Relaxed structures from a DFT study of the etch step CH2F2(g) → CH2F (on 1 Mg and 1 O) + F (on 1 Mg) (CH2F2 breaking its C-F bond) on bare MgO(100)

They can include metastable forms, forms that only their symmetry keeps from distorting, and reference structures, such as a clean host or a free molecule. Many lattices were held, and may come from another functional. Learned potentials proposed many of the starting structures, and made any amorphous part.

A slab (1 C, 2 F, 2 H, 48 Mg and 48 O atoms), relaxed in r2SCAN+rVV10 with the first 32 atoms held:
101
Lattice="11.8655 0 0 0 11.8655 0 0 0 22.5" pbc="T T F"
O 1.464 1.476 6
O 4.431 1.476 6
O 7.397 1.476 6
O 10.364 1.476 6
Mg 2.948 2.96 6.04
Mg 5.915 2.96 6.04
Mg 8.881 2.96 6.04
Mg 11.847 2.96 6.04
O 1.464 4.442 6
O 4.431 4.442 6
O 7.397 4.442 6
O 10.364 4.442 6
Mg 2.948 5.926 6.04
Mg 5.915 5.926 6.04
Mg 8.881 5.926 6.04
Mg 11.847 5.926 6.04
O 1.464 7.408 6
O 4.431 7.408 6
O 7.397 7.408 6
O 10.364 7.408 6
Mg 2.948 8.892 6.04
Mg 5.915 8.892 6.04
Mg 8.881 8.892 6.04
Mg 11.847 8.892 6.04
O 1.464 10.375 6
O 4.431 10.375 6
O 7.397 10.375 6
O 10.364 10.375 6
Mg 2.948 11.859 6.04
Mg 5.915 11.859 6.04
Mg 8.881 11.859 6.04
Mg 11.847 11.859 6.04
Mg 1.465 1.47 8.121
Mg 4.429 1.472 8.117
Mg 7.397 1.476 8.114
Mg 10.365 1.471 8.117
O 2.948 2.961 8.113
O 5.914 2.96 8.114
O 8.881 2.96 8.114
O 11.847 2.961 8.112
Mg 1.465 4.443 8.111
Mg 4.433 4.444 8.112
Mg 7.397 4.441 8.114
Mg 10.362 4.444 8.111
O 2.947 5.924 8.114
O 5.915 5.926 8.114
O 8.88 5.925 8.114
O 11.847 5.924 8.114
Mg 1.465 7.411 8.112
Mg 4.431 7.41 8.113
Mg 7.397 7.411 8.113
Mg 10.363 7.409 8.113
O 2.951 8.888 8.111
O 5.914 8.891 8.114
O 8.88 8.891 8.114
O 11.844 8.888 8.11
Mg 1.465 10.377 8.119
Mg 4.428 10.378 8.117
Mg 7.397 10.374 8.115
Mg 10.366 10.378 8.117
O 2.949 11.861 8.121
O 5.915 11.859 8.115
O 8.879 11.858 8.115
O 11.846 11.861 8.121
O 1.464 1.49 10.242
O 4.433 1.481 10.233
O 7.397 1.476 10.231
O 10.361 1.481 10.231
Mg 2.953 2.963 10.171
Mg 5.916 2.959 10.186
Mg 8.879 2.958 10.185
Mg 11.841 2.963 10.169
O 1.464 4.442 10.236
O 4.431 4.444 10.231
O 7.397 4.443 10.233
O 10.364 4.443 10.23
Mg 2.949 5.928 10.185
Mg 5.913 5.927 10.187
Mg 8.881 5.927 10.186
Mg 11.846 5.928 10.185
O 1.464 7.404 10.23
O 4.431 7.408 10.231
O 7.397 7.408 10.234
O 10.364 7.407 10.23
Mg 2.944 8.894 10.182
Mg 5.914 8.893 10.187
Mg 8.88 8.893 10.187
Mg 11.85 8.893 10.182
O 1.465 10.361 10.203
O 4.435 10.372 10.232
O 7.397 10.376 10.231
O 10.358 10.37 10.23
Mg 2.95 11.85 10.226
Mg 11.842 11.847 10.227
Mg 5.912 11.858 10.187
Mg 8.882 11.858 10.187
F 0.303 11.838 12.571
F 2.524 11.849 12.62
H 1.404 1.638 12.696
C 1.401 0.619 13.082
H 1.376 0.514 14.167

A slab (1 C, 2 F, 2 H, 48 Mg and 48 O atoms), relaxed in r2SCAN+rVV10 with the first 32 atoms held:
101
Lattice="11.8655 0 0 0 11.8655 0 0 0 22.5" pbc="T T F"
O 1.464 1.476 6
O 4.431 1.476 6
O 7.397 1.476 6
O 10.364 1.476 6
Mg 2.948 2.96 6.04
Mg 5.915 2.96 6.04
Mg 8.881 2.96 6.04
Mg 11.847 2.96 6.04
O 1.464 4.442 6
O 4.431 4.442 6
O 7.397 4.442 6
O 10.364 4.442 6
Mg 2.948 5.926 6.04
Mg 5.915 5.926 6.04
Mg 8.881 5.926 6.04
Mg 11.847 5.926 6.04
O 1.464 7.408 6
O 4.431 7.408 6
O 7.397 7.408 6
O 10.364 7.408 6
Mg 2.948 8.892 6.04
Mg 5.915 8.892 6.04
Mg 8.881 8.892 6.04
Mg 11.847 8.892 6.04
O 1.464 10.375 6
O 4.431 10.375 6
O 7.397 10.375 6
O 10.364 10.375 6
Mg 2.948 11.859 6.04
Mg 5.915 11.859 6.04
Mg 8.881 11.859 6.04
Mg 11.847 11.859 6.04
Mg 1.452 1.45 8.018
O 0.006 0.019 8.134
Mg 4.433 1.468 8.13
Mg 7.405 1.473 8.11
Mg 10.375 1.452 8.147
O 2.921 2.938 8.138
O 5.908 2.964 8.109
O 8.884 2.965 8.109
Mg 1.461 4.446 8.124
Mg 7.401 4.444 8.112
Mg 10.353 4.449 8.111
Mg 4.446 4.458 8.102
O 2.948 5.917 8.113
O 5.915 5.927 8.109
O 8.879 5.924 8.11
O 11.848 5.916 8.112
Mg 1.461 7.418 8.11
Mg 4.433 7.414 8.113
Mg 7.4 7.413 8.108
Mg 10.36 7.415 8.114
O 2.952 8.893 8.112
O 5.914 8.889 8.109
O 8.872 8.883 8.101
O 11.848 8.886 8.11
Mg 4.435 10.368 8.117
Mg 7.404 10.372 8.115
Mg 10.372 10.384 8.128
O 5.908 11.858 8.111
O 8.877 11.86 8.111
O 2.927 0.021 8.163
O 0.016 2.937 8.152
Mg 1.444 10.39 8.158
O 4.426 1.496 10.211
O 7.392 1.476 10.22
O 10.356 1.507 10.202
Mg 3.037 3.049 10.168
Mg 5.935 2.958 10.183
Mg 8.866 2.954 10.187
Mg 11.756 3.019 10.211
O 1.468 4.43 10.239
O 7.397 4.443 10.224
O 4.449 4.465 10.221
O 10.352 4.461 10.225
Mg 2.95 5.948 10.187
Mg 5.922 5.935 10.186
Mg 8.879 5.933 10.188
Mg 11.842 5.944 10.188
O 1.464 7.398 10.22
O 4.431 7.406 10.225
O 7.396 7.406 10.223
O 10.363 7.398 10.221
Mg 2.941 8.877 10.191
Mg 5.923 8.89 10.189
Mg 8.875 8.889 10.184
Mg 11.839 8.89 10.201
O 10.313 10.323 10.172
O 1.477 10.365 10.214
O 4.46 10.351 10.222
O 7.39 10.375 10.22
Mg 5.934 11.856 10.187
Mg 8.881 11.852 10.207
Mg 3.029 11.748 10.284
Mg 11.706 11.726 10.564
O 1.505 1.592 10.695
C 1.814 1.57 12.045
F 2.677 0.44 12.265
H 2.423 2.433 12.37
F 11.597 11.788 12.405
H 0.94 1.369 12.672

A slab (1 C, 2 F, 2 H, 48 Mg and 48 O atoms), relaxed in r2SCAN+rVV10 with the first 32 atoms held:
101
Lattice="11.8655 0 0 0 11.8655 0 0 0 22.5" pbc="T T F"
O 1.464 1.476 6
O 4.431 1.476 6
O 7.397 1.476 6
O 10.364 1.476 6
Mg 2.948 2.96 6.04
Mg 5.915 2.96 6.04
Mg 8.881 2.96 6.04
Mg 11.847 2.96 6.04
O 1.464 4.442 6
O 4.431 4.442 6
O 7.397 4.442 6
O 10.364 4.442 6
Mg 2.948 5.926 6.04
Mg 5.915 5.926 6.04
Mg 8.881 5.926 6.04
Mg 11.847 5.926 6.04
O 1.464 7.408 6
O 4.431 7.408 6
O 7.397 7.408 6
O 10.364 7.408 6
Mg 2.948 8.892 6.04
Mg 5.915 8.892 6.04
Mg 8.881 8.892 6.04
Mg 11.847 8.892 6.04
O 1.464 10.375 6
O 4.431 10.375 6
O 7.397 10.375 6
O 10.364 10.375 6
Mg 2.948 11.859 6.04
Mg 5.915 11.859 6.04
Mg 8.881 11.859 6.04
Mg 11.847 11.859 6.04
Mg 1.465 1.47 8.121
Mg 4.429 1.471 8.117
Mg 7.398 1.476 8.114
Mg 10.366 1.472 8.117
O 2.948 2.961 8.113
O 5.914 2.96 8.114
O 8.881 2.96 8.114
O 11.847 2.961 8.113
Mg 1.464 4.443 8.111
Mg 4.433 4.444 8.111
Mg 7.397 4.442 8.114
Mg 10.362 4.444 8.112
O 2.947 5.924 8.114
O 5.915 5.926 8.114
O 8.88 5.925 8.114
O 11.847 5.924 8.114
Mg 1.465 7.411 8.112
Mg 4.431 7.41 8.113
Mg 7.397 7.411 8.114
Mg 10.363 7.41 8.113
O 2.951 8.888 8.111
O 5.914 8.891 8.114
O 8.88 8.892 8.114
O 11.844 8.888 8.111
Mg 1.465 10.378 8.12
Mg 4.428 10.378 8.118
Mg 7.397 10.374 8.115
Mg 10.366 10.378 8.117
O 2.949 11.861 8.122
O 5.915 11.859 8.115
O 8.88 11.859 8.115
O 11.846 11.861 8.122
O 1.465 1.491 10.242
O 4.434 1.482 10.232
O 7.397 1.476 10.232
O 10.362 1.481 10.233
Mg 2.954 2.963 10.169
Mg 5.916 2.959 10.186
Mg 8.879 2.958 10.186
Mg 11.842 2.963 10.171
O 1.465 4.442 10.236
O 4.431 4.444 10.231
O 7.397 4.443 10.232
O 10.364 4.443 10.231
Mg 2.949 5.928 10.185
Mg 5.913 5.927 10.186
Mg 8.881 5.927 10.186
Mg 11.845 5.928 10.185
O 1.464 7.404 10.23
O 4.431 7.408 10.23
O 7.397 7.408 10.232
O 10.364 7.408 10.231
Mg 2.944 8.894 10.182
Mg 5.914 8.893 10.187
Mg 8.88 8.893 10.187
Mg 11.85 8.894 10.183
O 1.464 10.362 10.205
O 4.436 10.371 10.23
O 7.397 10.376 10.232
O 10.36 10.372 10.231
Mg 2.952 11.849 10.23
Mg 11.845 11.849 10.226
Mg 5.913 11.858 10.187
Mg 8.882 11.858 10.188
F 2.607 11.841 12.582
F 0.387 11.856 12.635
H 1.512 1.644 12.711
C 1.512 0.624 13.095
H 1.538 0.52 14.181

A slab (1 C, 2 F, 2 H, 48 Mg and 48 O atoms), relaxed in r2SCAN+rVV10 with the first 32 atoms held:
101
Lattice="11.8655 0 0 0 11.8655 0 0 0 22.5" pbc="T T F"
O 1.464 1.476 6
O 4.431 1.476 6
O 7.397 1.476 6
O 10.364 1.476 6
Mg 2.948 2.96 6.04
Mg 5.915 2.96 6.04
Mg 8.881 2.96 6.04
Mg 11.847 2.96 6.04
O 1.464 4.442 6
O 4.431 4.442 6
O 7.397 4.442 6
O 10.364 4.442 6
Mg 2.948 5.926 6.04
Mg 5.915 5.926 6.04
Mg 8.881 5.926 6.04
Mg 11.847 5.926 6.04
O 1.464 7.408 6
O 4.431 7.408 6
O 7.397 7.408 6
O 10.364 7.408 6
Mg 2.948 8.892 6.04
Mg 5.915 8.892 6.04
Mg 8.881 8.892 6.04
Mg 11.847 8.892 6.04
O 1.464 10.375 6
O 4.431 10.375 6
O 7.397 10.375 6
O 10.364 10.375 6
Mg 2.948 11.859 6.04
Mg 5.915 11.859 6.04
Mg 8.881 11.859 6.04
Mg 11.847 11.859 6.04
Mg 1.462 1.475 8.119
Mg 4.43 1.476 8.114
Mg 7.398 1.478 8.114
Mg 10.367 1.474 8.119
O 2.95 2.961 8.113
O 5.914 2.959 8.114
O 8.88 2.961 8.112
O 11.847 2.961 8.113
Mg 1.465 4.44 8.114
Mg 4.431 4.442 8.114
Mg 7.398 4.441 8.114
Mg 10.364 4.441 8.114
O 2.948 5.926 8.114
O 5.915 5.926 8.114
O 8.88 5.926 8.114
O 11.848 5.927 8.114
Mg 1.467 7.407 8.11
Mg 4.432 7.407 8.113
Mg 7.397 7.409 8.113
Mg 10.362 7.406 8.11
O 2.948 8.891 8.114
O 5.914 8.892 8.115
O 8.881 8.892 8.114
O 11.846 8.891 8.112
Mg 1.463 10.38 8.12
Mg 4.431 10.377 8.114
Mg 7.397 10.375 8.114
Mg 10.366 10.381 8.12
O 2.948 11.856 8.115
O 5.914 11.858 8.114
O 8.88 11.856 8.115
O 11.847 11.855 8.126
Mg 11.847 0.008 10.247
O 1.472 1.483 10.22
O 4.433 1.476 10.23
O 7.396 1.475 10.229
O 10.356 1.483 10.22
Mg 2.946 2.958 10.187
Mg 5.915 2.959 10.188
Mg 8.881 2.959 10.186
Mg 11.848 2.959 10.188
O 1.465 4.445 10.229
O 4.431 4.442 10.23
O 7.398 4.443 10.23
O 10.364 4.445 10.228
Mg 2.95 5.923 10.187
Mg 5.914 5.924 10.187
Mg 8.882 5.924 10.187
Mg 11.847 5.921 10.186
O 1.464 7.408 10.232
O 4.432 7.409 10.23
O 7.398 7.408 10.23
O 10.365 7.409 10.232
Mg 2.952 8.889 10.18
Mg 5.915 8.892 10.187
Mg 8.875 8.889 10.18
Mg 11.848 8.882 10.159
O 1.469 10.363 10.242
O 4.431 10.374 10.231
O 7.397 10.375 10.232
O 10.36 10.363 10.245
Mg 2.949 11.862 10.187
Mg 5.913 11.86 10.188
Mg 8.88 11.863 10.185
F 11.838 11.824 12.488
H 0.779 10.015 12.783
H 10.81 10.142 12.849
C 11.772 10.586 13.111
F 11.839 10.808 14.443
